Relaxed surfaces of Tl3AsSe3 (P213)

Miller indices refer to the conventional cell with roughly a = 9.3 Å. A slab's termination, or an adsorbate's site, needn't be the most stable one. Unless it was free, the lattice is the bulk crystal's, which may come from another functional.

A (100) slab (8 As, 24 Se and 24 Tl atoms), relaxed in r2SCAN+rVV10:
56
Lattice="9.341 0 0 0 9.341 0 0 0 34.0199" pbc="T T F"
Tl 9.07 6.323 7.772
Se 2.378 5.147 8.421
Tl 5.454 5.549 8.498
Se 5.046 2.62 9.012
As 7.271 2.027 9.539
Se 1.072 8.325 9.778
Tl 1.544 2.615 9.857
Se 8.204 4.198 10.13
As 1.993 6.235 10.525
Tl 7.445 7.565 10.61
Se 4.264 6.799 11.184
Tl 3.903 0.542 11.299
Se 7.027 0.999 11.746
Tl 5.232 3.931 12.029
Tl 0.592 0.346 12.695
Se 2.207 3.628 12.881
Tl 8.477 3.829 13.236
Se 8.596 6.93 13.322
Tl 2.901 6.481 14.051
As 6.478 7.499 14.346
Se 3.771 0.589 14.522
Se 5.607 5.343 14.954
As 2.8 2.725 15.054
Tl 6.537 1.858 15.221
Se 0.646 2.156 15.965
Tl 0.888 8.41 16.033
Se 7.166 8.4 16.48
Tl 8.881 5.085 16.558
Se 2.496 5.611 17.54
Tl 4.211 8.926 17.462
Tl 5.558 5.601 17.987
Se 5.316 2.515 18.055
Tl 1.866 2.812 18.799
As 7.47 1.945 18.966
Se 0.937 8.669 19.066
Se 8.442 4.082 19.498
As 1.808 6.513 19.674
Tl 7.572 7.531 19.969
Se 3.925 7.082 20.698
Tl 3.806 0.841 20.784
Se 6.878 1.042 21.139
Tl 5.263 4.325 21.325
Tl 0.561 0.74 21.991
Se 2.357 3.671 22.274
Tl 8.574 4.129 22.721
Se 8.934 7.213 22.835
Tl 2.774 6.447 23.41
As 6.663 7.776 23.495
Se 3.533 0.473 23.89
Tl 6.215 2.056 24.162
Se 5.742 5.687 24.242
As 2.6 2.643 24.481
Se 0.376 2.05 25.008
Tl 0.784 8.463 25.521
Se 7.048 8.864 25.598
Tl 4.399 7.689 26.248

A (100) slab (8 As, 24 Se and 24 Tl atoms), relaxed in r2SCAN+rVV10:
56
Lattice="9.341 0 0 0 9.341 0 0 0 32.1443" pbc="T T F"
Tl 0.902 1.009 7.374
Se 2.342 3.915 7.389
Tl 8.47 4.146 7.454
Se 9.002 7.002 8.05
As 6.742 7.512 8.659
Tl 3.055 6.544 8.8
Se 3.489 0.786 8.978
Se 5.887 5.313 9.154
Tl 6.415 1.895 9.454
As 2.677 2.997 9.54
Se 0.344 2.481 10.174
Tl 0.814 8.694 10.645
Se 7.039 8.523 10.85
Tl 8.755 5.399 11.045
Tl 4.155 8.999 11.881
Se 2.446 5.727 11.96
Tl 5.52 5.598 12.233
Se 5.384 2.506 12.303
Tl 1.733 2.862 13.085
As 7.48 1.9 13.344
Se 0.901 8.772 13.733
Se 8.368 4.054 13.969
As 1.861 6.605 14.162
Tl 7.427 7.54 14.255
Tl 3.738 0.941 15.141
Se 3.996 7.181 15.088
Se 6.804 1.004 15.494
Tl 5.07 4.242 15.497
Tl 0.399 0.429 16.647
Se 2.133 3.667 16.65
Tl 8.408 3.73 17.003
Se 8.666 6.831 17.057
Tl 2.756 6.472 17.889
As 6.532 7.407 17.982
Se 3.697 0.616 18.175
Se 5.571 5.239 18.412
As 2.809 2.771 18.8
Tl 6.404 1.809 19.059
Se 0.713 2.164 19.841
Tl 0.849 8.413 19.911
Se 7.116 8.285 20.184
Tl 8.825 5.012 20.263
Tl 4.084 8.613 21.1
Se 2.368 5.489 21.295
Tl 5.485 5.318 21.499
Se 5.014 2.19 21.97
As 7.347 1.674 22.604
Tl 1.745 2.776 22.69
Se 1.216 8.698 22.99
Se 8.16 3.884 23.166
Tl 7.725 7.468 23.344
As 2.072 6.5 23.485
Se 4.331 7.009 24.094
Tl 3.8 0.525 24.691
Se 7.013 0.756 24.755
Tl 5.573 3.662 24.77

A (110) slab (8 As, 24 Se and 24 Tl atoms), relaxed in r2SCAN+rVV10:
56
Lattice="9.341 0 0 0 13.2102 0 0 0 28.6467" pbc="T T F"
Se 2.788 0.879 7.441
Tl 0.822 3.227 8.124
Se 3.36 5.013 8.391
Tl 5.081 10.016 8.775
Tl 4.774 2.259 9.148
Se 2.374 8.596 9.069
Tl 8.673 8.577 9.155
As 1.993 12.801 9.232
Tl 6.18 5.932 9.488
Tl 7.536 0.03 10.082
As 2.585 6.446 10.133
Se 0.244 5.79 10.298
Se 4.013 12.29 10.517
Se 1.006 1.351 10.604
Se 5.751 8.512 11.417
Se 8.799 10.705 11.474
Se 5.281 4.336 11.848
Tl 2.831 9.765 11.909
As 7.439 3.294 12.078
As 6.622 10.513 12.504
Tl 1.695 4.016 12.601
Tl 3.772 1.313 12.656
Se 6.85 1.085 12.887
Tl 8.863 7.28 12.88
Tl 0.438 13.136 13.3
Tl 5.563 6.592 13.904
Se 2.461 6.726 13.921
Se 8.313 4.378 14.049
Se 3.643 12.135 14.598
Se 7.131 9.787 14.726
Tl 0.893 9.921 14.743
Tl 5.109 3.377 15.347
Se 2.18 2.217 15.759
Tl 4.193 9.233 15.767
Tl 8.443 1.99 15.991
Tl 6.365 12.497 16.045
As 1.952 6 16.143
As 2.769 0.009 16.568
Tl 7.501 6.748 16.737
Se 0.61 12.176 16.798
Se 4.128 5.808 17.173
Se 1.08 8.001 17.229
Se 5.677 1.951 18.043
Se 8.683 4.223 18.13
Se 4.915 10.722 18.349
As 7.255 10.066 18.514
Tl 2.865 3.273 18.565
Tl 1.509 10.581 19.158
As 6.663 3.711 19.415
Tl 0.104 1.044 19.499
Tl 4.002 7.936 19.492
Se 7.045 7.916 19.577
Tl 0.411 6.497 19.871
Se 8.03 11.5 20.256
Tl 5.493 0.076 20.522
Se 7.459 2.424 21.206

A (111) slab (8 As, 24 Se and 24 Tl atoms), relaxed in r2SCAN+rVV10 with the first 23 atoms held:
56
Lattice="13.2102 0 0 6.6051 11.4404 0 0 0 24.0444" pbc="T T F"
Tl 12.547 3.431 10.124
Tl 17.176 9.151 10.124
Tl 9.908 10.299 10.124
Se 10.169 0.739 10.878
Se 2.161 2.264 10.878
Se 7.485 8.437 10.878
Tl 6.605 3.813 11.207
Tl 15.799 5.308 11.451
Tl 9.908 6.544 11.451
Tl 13.924 11.028 11.451
Tl 0 0 12.617
Tl 4.522 1.203 12.593
Tl 9.908 3.315 12.593
Tl 5.386 6.923 12.593
Se 12.949 5.151 12.728
Se 15.485 8.638 12.728
Se 11.197 9.091 12.728
Se 7.633 1.902 14.166
As 13.851 3.443 14.177
Se 4.436 3.879 14.166
Se 7.747 5.66 14.166
As 9.267 9.164 14.177
As 16.513 10.274 14.177
Tl 11.202 5.033 7.118
Tl 16.461 7.185 7.118
Tl 11.968 10.663 7.118
Tl 6.605 3.813 7.397
Se 2.5 0.586 7.459
Se 11.453 1.872 7.459
Se 5.863 8.982 7.459
As 9.474 1.665 8.713
As 3.31 2.403 8.713
Se 14.117 5.667 8.746
As 7.031 7.373 8.713
Se 11.059 7.821 8.746
Se 14.454 9.392 8.746
Tl 0 0 9.137
Se 5.559 1.576 9.266
Se 9.065 4.026 9.266
Se 5.191 5.837 9.266
As 13.21 7.627 9.806
Se 2.41 0.131 14.638
Se 11.892 2.022 14.638
Tl 13.21 7.627 14.575
Se 5.513 9.288 14.638
As 6.605 3.813 15.204
Tl 10.864 5.24 15.387
Tl 16.451 6.789 15.387
Tl 12.316 10.852 15.387
Se 14.16 4.55 16.249
Se 10.071 8.343 16.249
Se 15.4 9.988 16.249
Tl 0 0 16.526
Tl 9.369 1.554 16.587
Tl 3.266 2.549 16.587
Tl 7.18 7.337 16.587

A (221) slab (16 As, 48 Se and 48 Tl atoms), relaxed in r2SCAN+rVV10 with the first 57 atoms held:
112
Lattice="13.2102 0 0 6.6051 19.8153 0 0 0 29.3888" pbc="T T F"
Tl 13.21 3.54 11.608
Se 7.747 9.408 11.559
Tl 9.908 18.327 11.82
Se 4.436 7.695 12.043
As 13.851 7.279 12.173
Tl 15.799 17.138 12.156
Tl 6.605 15.633 12.327
Se 4.592 1.31 12.355
Se 15.371 14.053 12.433
Se 8.88 0.875 12.478
Se 7.633 5.792 12.581
Tl 16.513 10.571 12.634
Se 10.169 12.586 12.848
Tl 18.596 19.002 12.815
Tl 10.571 9.466 12.946
Se 11.921 6.053 12.951
As 6.605 7.92 13.08
As 9.908 2.843 13.428
Se 12.949 17.334 13.427
Se 2.422 4.165 13.485
As 2.661 1.774 13.73
Tl 7.319 11.634 13.713
Tl 9.908 15.531 13.797
Se 14.09 8.984 13.866
Se 12.077 2.016 14.093
Tl 4.522 13.498 14.372
Tl 6.605 0.406 14.54
Tl 5.942 3.961 14.503
Tl 13.21 12.347 14.722
Se 7.747 18.215 14.672
Tl 3.303 7.319 14.933
Se 17.646 16.501 15.157
Tl 9.194 6.129 15.27
As 13.851 16.085 15.287
Tl 13.21 4.624 15.441
Se 8.766 3.044 15.546
Se 4.592 10.117 15.469
Se 8.88 9.681 15.592
Se 7.633 14.599 15.695
Tl 16.513 19.378 15.748
Tl 11.991 7.994 15.929
Se 3.564 1.577 15.961
Se 11.921 14.86 16.064
Tl 10.571 18.272 16.06
As 6.605 16.726 16.194
Se 6.344 6.326 16.541
As 9.908 11.65 16.542
Se 15.632 12.972 16.599
Tl 0.714 0.625 16.827
As 15.872 10.581 16.844
Tl 3.303 4.522 16.911
Se 14.09 17.791 16.98
Se 12.077 10.823 17.206
Tl 11.127 2.49 17.486
Tl 5.942 12.768 17.617
Tl 6.605 9.213 17.654
Se 14.352 7.206 17.786
Se 12.201 0.075 7.62
Tl 16.421 17.806 7.62
Tl 11.247 15.727 8.111
Se 8.009 0.391 8.63
Tl 6.599 14.655 8.657
As 6.928 18.535 8.984
Se 11.1 18.814 9.031
Se 11.433 12.707 9.255
Se 14.051 16.626 9.518
Tl 3.231 1.664 9.57
Tl 5.329 10.222 9.563
Se 15.689 11.544 9.576
Tl 10.775 1.501 9.746
Se 18.433 17.092 9.969
As 13.262 18.818 10.081
As 16.506 13.629 10.305
Se 12.826 8.42 10.373
Se 9.057 15.284 10.416
Tl 10.116 6.881 10.543
As 9.455 12.862 10.514
Tl 7.204 2.515 10.636
Se 0.86 0.212 10.846
Se 5.547 12.966 11.037
Tl 4.602 4.8 11.284
Tl 13.208 11.312 11.339
Tl 12.497 14.813 11.51
Tl 6.523 1.252 17.829
Tl 16.571 16.205 18.01
Tl 9.43 14.879 18.118
Se 11.04 5.53 18.348
As 7.226 5.009 18.379
Tl 13.27 13.399 18.434
Se 8.785 11.853 18.635
Se 17.9 19.107 18.62
Se 14.234 3.573 18.706
Tl 9.817 8.596 18.707
Se 8.973 18.234 18.671
Tl 4.211 7.192 19.084
Se 3.491 10.355 19.066
Se 5.258 3.774 19.165
Tl 11.971 17.008 19.218
As 13.245 5.689 19.294
As 3.13 0.535 19.556
Se 8.932 2.058 19.648
Tl 13.823 9.507 19.65
Se 7.515 6.633 20.071
As 16.093 19.516 20.193
Se 11.902 19.753 20.413
Tl 6.52 18.038 20.905
Tl 12.23 2.097 21.011
Tl 9.834 4.791 21.003
Tl 2.687 3.677 21.179
Se 1.785 0.728 21.532
Tl 6.599 2.459 21.579
Se 17.301 19.63 22.182

A (210) slab (12 As, 36 Se and 36 Tl atoms), relaxed in r2SCAN+rVV10 with the first 38 atoms held:
84
Lattice="9.341 0 0 0 20.8872 0 0 0 28.7947" pbc="T T F"
Se 2.231 5.274 11.703
Tl 5.139 6.476 11.68
Se 0.616 1.879 11.774
As 2.789 2.93 11.872
Tl 8.479 5.109 11.923
Tl 3.808 17.867 12.694
As 7.459 20.046 12.745
Se 5.287 0.209 12.843
Tl 0.469 16.5 12.938
Se 6.901 17.702 12.915
As 1.882 8.791 13.15
Se 7.11 12.643 13.24
Tl 0.862 12.918 13.24
Tl 1.831 20.52 13.579
Se 3.685 14.99 13.858
Se 5.656 4.36 13.951
Se 4.054 8.239 14.05
Tl 7.51 9.174 14.03
Tl 4.202 11.903 14.188
Tl 8.872 2.718 14.607
Se 8.725 6.382 14.745
Tl 2.84 5.447 14.765
Se 0.986 10.261 14.844
Se 8.355 20.518 14.937
Tl 6.501 14.988 15.216
Tl 5.533 1.703 15.554
Se 2.44 1.978 15.555
As 6.552 5.83 15.644
Se 2.231 17.806 15.88
Tl 5.139 19.008 15.857
Se 0.616 14.412 15.952
As 2.789 15.463 16.05
Tl 8.479 17.642 16.1
Tl 3.808 9.512 16.872
As 7.459 11.691 16.922
Se 5.287 12.742 17.02
Tl 0.469 8.145 17.115
Se 6.901 9.347 17.092
Se 2.857 19.412 7.682
Tl 4.003 5.376 8.274
As 7.231 7.396 8.711
Tl 0.765 0.201 8.943
Se 6.843 5.028 8.938
Se 5.005 8.243 8.855
As 2.131 17.563 8.961
Tl 0.767 3.763 9.175
Tl 1.637 7.867 9.583
Tl 5.042 19.972 9.604
Se 3.599 2.325 9.706
Se 5.535 12.832 9.868
Se 4.216 16.805 9.91
Tl 7.591 17.502 9.869
Tl 8.422 11.497 10.455
Tl 2.912 14.143 10.633
Se 8.661 14.751 10.571
Se 1.035 18.756 10.797
Se 8.23 8.005 10.867
Tl 6.406 2.516 11.179
Se 2.291 10.29 11.323
Tl 5.344 10.056 11.351
As 6.488 14.26 11.515
As 1.818 0.361 17.28
Tl 0.673 4.565 17.444
Se 6.962 4.331 17.471
Tl 1.735 12.105 17.616
Se 3.56 6.616 17.928
Se 5.706 16.752 17.998
Tl 7.583 0.478 18.162
Se 3.991 20.757 18.223
Tl 3.751 3.124 18.34
Se 0.864 1.789 18.927
Tl 2.921 18.006 18.925
Se 8.887 18.703 18.885
Se 8.27 12.296 19.088
Tl 6.307 6.754 19.211
Tl 0.371 15.536 19.191
Tl 5.437 10.858 19.62
As 6.802 17.945 19.834
Se 0.334 6.378 19.94
Se 2.172 9.593 19.857
Tl 5.436 14.42 19.852
As 2.561 7.225 20.084
Tl 8.673 9.245 20.521
Se 7.528 16.096 21.113

A (211) slab (12 As, 36 Se and 36 Tl atoms), relaxed in r2SCAN+rVV10 with the first 36 atoms held:
84
Lattice="13.2102 0 0 0 16.1791 0 0 0 27.8422" pbc="T T F"
As 0 3.783 11.759
Tl 0 11.843 11.842
Tl 6.605 15.908 11.784
Tl 4.522 12.985 12.221
Tl 6.605 7.592 12.427
Tl 2.589 1.057 12.513
Tl 3.966 5.122 12.542
As 2.661 9.176 12.555
Tl 9.908 2.222 12.925
Tl 9.908 6.205 12.925
As 9.908 10.223 12.925
Tl 9.908 14.976 12.925
Se 7.485 4.198 13.015
Se 12.077 9.164 12.991
Se 12.949 0.483 13.665
Se 2.422 11.27 13.735
Se 7.633 13.12 13.937
Tl 5.386 2.199 14.128
Se 3.564 7.727 14.263
Tl 0.714 6.45 14.42
Tl 5.942 10.515 14.449
Se 11.921 13.12 14.389
As 0.641 14.569 14.462
Se 4.436 14.984 14.596
Se 2.275 3.771 14.827
Se 8.766 9.164 14.771
Se 11.197 4.198 14.978
Se 7.747 0.483 15.189
Tl 0 10.515 15.598
As 6.605 14.569 15.572
Tl 6.605 6.45 15.656
Tl 11.127 7.592 16.034
Tl 0 2.199 16.24
Tl 9.194 11.843 16.327
As 9.267 3.783 16.368
Tl 10.571 15.908 16.356
Se 11.732 15.145 7.742
Se 2.851 0.431 7.757
Tl 1.479 13.92 7.787
Tl 6.581 0.995 8.062
Tl 11.407 2.112 8.302
As 9.573 14.771 8.651
Tl 3.23 3.632 8.756
Se 5.598 14.555 9.243
Tl 11.081 10.707 9.338
As 3.684 15.893 9.823
Se 9.201 0.596 9.946
Se 5.827 5.953 10.041
Se 0.866 2.205 10.164
Tl 12.076 7.286 10.296
Se 9.892 13.139 10.468
Se 5.357 2.351 10.601
As 7.1 4.062 10.584
Tl 7.128 11.753 10.553
Tl 12.5 15.578 10.701
Se 11.067 4.291 10.778
Se 2.082 14.265 10.78
Se 8.991 9.158 10.978
Se 1.257 5.782 11.294
Se 4.623 9.702 11.331
Tl 3.286 12.896 16.518
Tl 3.269 1.172 16.732
As 3.392 4.853 16.703
Se 5.569 3.718 16.803
Tl 3.358 9.536 16.812
Se 0.937 14.961 16.816
Se 9.009 5.881 17.575
Se 0.922 7.755 17.758
Se 6.575 11.018 17.912
Tl 12.055 13.048 18.011
Tl 7.14 1.254 18.05
Se 10.044 2.32 18.077
Tl 12.506 4.962 18.113
Se 5.093 7.464 18.194
As 7.183 8.725 18.208
Se 10.972 9.731 18.311
Se 2.301 3.938 18.598
Se 1.13 11.388 18.743
As 13.186 9.406 19.291
Tl 6.623 5.128 19.415
Tl 2.658 6.684 20.009
Tl 10.37 7.276 20.022
Tl 8.786 11.292 20.056
Se 7.731 8.529 20.526

A (310) slab (16 As, 48 Se and 48 Tl atoms), relaxed in r2SCAN+rVV10 with the first 57 atoms held:
112
Lattice="9.341 0 0 0 29.5389 0 0 0 28.9708" pbc="T T F"
Tl 1.831 15.408 11.405
Tl 6.501 9.7 12.243
As 1.882 24.535 12.276
Se 5.656 20.035 12.442
Se 8.355 15.214 12.749
Se 0.616 9.025 12.89
Tl 8.872 18.316 12.859
Se 7.11 28.335 12.909
Tl 0.862 28.607 12.949
Tl 3.808 4.045 13.108
As 2.789 10.052 13.136
Se 4.054 23.861 13.088
Tl 0.469 2.657 13.156
Tl 7.51 24.789 13.201
Se 6.901 3.85 13.303
Se 2.231 12.396 13.299
Tl 5.139 13.589 13.446
Tl 2.84 20.996 13.401
As 7.459 6.194 13.466
Tl 8.479 12.202 13.494
Se 8.725 21.924 13.514
Se 5.287 7.221 13.712
Tl 5.533 17.178 13.653
Se 2.44 17.45 13.693
Tl 4.202 27.469 13.743
Se 3.685 1.033 13.853
Se 0.986 25.751 14.16
As 6.552 21.251 14.326
Tl 1.831 6.546 14.358
Tl 6.501 0.839 15.197
As 1.882 15.673 15.23
Se 5.656 11.173 15.396
Se 8.355 6.352 15.703
Se 0.616 0.164 15.844
Tl 8.872 9.455 15.813
Se 7.11 19.473 15.863
Tl 0.862 19.746 15.903
Se 4.054 14.999 16.042
As 2.789 1.19 16.09
Tl 0.469 23.335 16.109
Tl 3.808 24.722 16.062
Tl 7.51 15.927 16.154
Se 2.231 3.534 16.253
Se 6.901 24.528 16.257
Tl 8.479 3.34 16.448
Tl 5.139 4.727 16.4
Tl 2.84 12.135 16.355
As 7.459 26.872 16.42
Se 8.725 13.063 16.467
Tl 5.533 8.316 16.607
Se 2.44 8.589 16.647
Tl 4.202 18.607 16.697
Se 5.287 27.898 16.666
Se 3.685 21.71 16.807
Se 0.986 16.889 17.114
As 6.552 12.389 17.28
Tl 1.831 27.223 17.312
Tl 4.047 21.81 7.014
Tl 0.923 20.009 7.597
Se 6.912 21.454 7.673
As 7.285 23.829 7.703
Se 5.057 24.644 7.977
Se 3.806 18.729 8.073
Tl 1.695 24.236 8.515
Se 2.679 6.503 8.556
As 2.061 4.384 9.398
Tl 6.449 18.518 9.565
Se 5.531 29.03 9.597
Se 8.321 24.204 9.902
Tl 0.332 7.661 9.989
Tl 4.065 13.004 10.004
Se 0.741 18.017 9.966
Tl 8.464 27.575 9.968
Se 2.295 21.486 10.113
Se 4.167 3.498 10.166
As 2.895 19.076 10.221
Tl 7.537 4.072 10.255
Tl 5.02 6.682 10.346
Se 6.941 12.645 10.389
Tl 2.921 0.706 10.542
As 7.377 14.991 10.536
Tl 5.318 22.563 10.472
Se 8.657 1.28 10.574
Tl 0.81 11.287 10.605
Tl 8.542 21.16 10.559
Tl 5.354 26.093 10.682
Se 2.308 26.307 10.71
Se 5.176 15.932 10.808
Se 3.66 9.855 10.914
As 6.491 0.647 11.438
Se 0.944 5.155 11.435
Tl 6.522 21.696 17.978
As 1.763 6.733 18.085
Se 5.623 2.235 18.157
Se 8.313 27.112 18.635
Se 7.02 10.562 18.741
Se 0.414 21.166 18.685
Tl 0.532 11.053 18.868
Se 3.921 6.138 19.019
Tl 7.514 6.649 18.966
As 2.616 21.993 19.009
Tl 5.488 25.664 18.976
Se 2.249 24.369 19.095
Tl 0.343 0.717 19.199
Tl 2.847 3.293 19.296
Se 8.847 3.904 19.396
Tl 3.647 9.192 19.536
Tl 5.079 29.247 19.597
Tl 8.753 23.948 19.665
Se 0.749 7.952 19.855
As 6.747 3.023 20.183
Se 7.383 0.915 21.043

A (321) slab (20 As, 60 Se and 60 Tl atoms), relaxed in r2SCAN+rVV10 with the first 75 atoms held:
140
Lattice="16.1791 0 0 5.393 20.1789 0 0 0 29.6355" pbc="T T F"
As 14.569 15.113 11.427
Se 2.334 5.674 11.478
Se 18.513 9.97 11.844
Se 9.591 6.274 12.193
Tl 15.908 4.179 12.421
Se 14.557 8.7 12.45
Tl 7.592 12.141 12.457
Se 16.663 15.125 12.631
Se 14.557 18.757 12.572
Tl 15.908 11.534 12.667
Tl 2.222 0.721 12.917
Tl 6.205 0.721 12.917
As 10.223 0.721 12.917
Tl 14.976 0.721 12.917
Se 13.12 13.904 12.934
Tl 7.592 4.058 13.052
Se 5.877 9.622 13.053
Se 4.198 12.985 13.096
Se 5.877 17.773 13.069
Tl 12.985 6.142 13.244
Se 4.198 3.082 13.464
As 3.783 10.67 13.644
Tl 11.843 16.673 13.626
Tl 5.122 6.628 13.664
Tl 11.843 10.654 13.727
Se 9.164 15.064 13.731
As 19.962 16.737 13.681
As 9.176 7.906 13.923
Tl 17.236 7.985 13.896
Se 18.513 18.646 13.975
Se 13.12 2.763 14.341
Se 9.591 19.246 14.689
Se 9.164 1.493 14.946
Tl 15.908 17.152 14.918
Tl 2.199 4.934 14.953
Se 11.27 7.918 15.127
Se 9.164 11.55 15.068
Tl 10.515 4.327 15.163
Se 7.727 6.697 15.43
Tl 6.205 13.693 15.414
As 10.223 13.693 15.414
Tl 14.976 13.693 15.414
Tl 18.401 13.693 15.414
Se 16.663 2.415 15.549
Tl 7.592 17.03 15.548
Se 14.984 5.778 15.592
Se 16.663 10.567 15.565
Tl 12.985 19.114 15.74
Se 20.377 16.054 15.96
As 14.569 3.463 16.141
Tl 6.45 9.467 16.123
Tl 6.45 3.448 16.223
Se 3.771 7.857 16.228
As 14.569 9.53 16.178
Tl 21.301 19.6 16.161
As 3.783 0.699 16.42
Tl 11.843 0.779 16.393
Se 13.12 11.439 16.471
Se 13.12 15.735 16.837
Se 4.198 12.039 17.186
Tl 10.515 9.945 17.414
Se 9.164 14.465 17.443
Tl 18.378 17.906 17.45
Se 5.877 0.711 17.624
Se 3.771 4.343 17.565
Tl 10.515 17.299 17.66
As 4.83 6.486 17.91
Tl 9.583 6.486 17.91
Tl 13.008 6.486 17.91
Tl 16.991 6.486 17.91
Se 7.727 19.67 17.927
Tl 18.378 9.823 18.045
Se 16.663 15.387 18.046
Se 11.27 3.36 18.062
Se 14.984 18.751 18.089
Tl 9.609 15.129 7.937
Se 20.652 19.668 8.123
Tl 2.084 0.153 8.305
Se 11.202 12.388 8.297
Se 14.595 9.205 8.734
Tl 17.129 4.722 8.807
As 9.211 11.232 8.807
As 14.697 1.58 9.048
Se 7.704 13.075 9.265
Se 7.607 17.312 9.453
Se 15.162 13.517 9.766
Tl 12.864 19.282 9.918
Se 14.586 5.744 10.107
Tl 20.746 17.585 10.117
Tl 4.119 7.669 10.159
Tl 12.201 7.931 10.172
Se 0.567 2.074 10.309
As 15.661 7.932 10.375
Tl 13.141 11.334 10.446
Tl 4.925 11.419 10.395
Tl 7.754 8.065 10.54
Tl 18.066 13.659 10.452
Se 11.178 16.686 10.512
Se 9.771 20.133 10.608
Se 13.046 0.972 10.679
Se 5.877 5.186 10.726
Tl 11.759 3.643 11.04
Se 9.644 10.299 11.06
As 3.939 3.874 11.177
Tl 10.527 13.623 11.18
As 9.196 17.875 11.188
Tl 17.267 18.019 11.193
Se 9.129 2.033 11.259
Tl 6.654 15.182 11.511
Tl 7.633 11.954 18.269
Se 14.978 8.843 18.437
Se 14.517 0.705 18.503
As 9.094 2.297 18.528
Tl 15.936 12.265 18.55
Tl 1.099 2.223 18.554
As 14.578 16.435 18.623
Tl 11.909 13.532 18.678
Tl 6.083 16.597 18.723
As 3.768 13.786 18.837
Se 7.716 4.262 19.044
Se 7.719 8.588 19.239
Tl 5.065 2.767 19.813
Se 3.819 7.272 19.905
Se 5.831 13.852 20.014
Tl 12.715 19.408 19.982
Tl 13.662 3.027 20.081
Tl 4.945 10.634 20.092
Se 19.677 17.462 20.192
Tl 12.867 10.49 20.308
Se 11.3 8.003 20.39
Se 9.905 11.475 20.354
Se 18.52 12.605 20.366
As 20.373 19.751 20.601
Se 9.298 1.45 20.741
Tl 10.243 4.51 20.868
As 9.318 9.244 20.97
Tl 17.446 15.449 21.011
Tl 16.48 18.994 20.983
Tl 6.493 6.639 21.118
Se 13.249 0.611 21.83
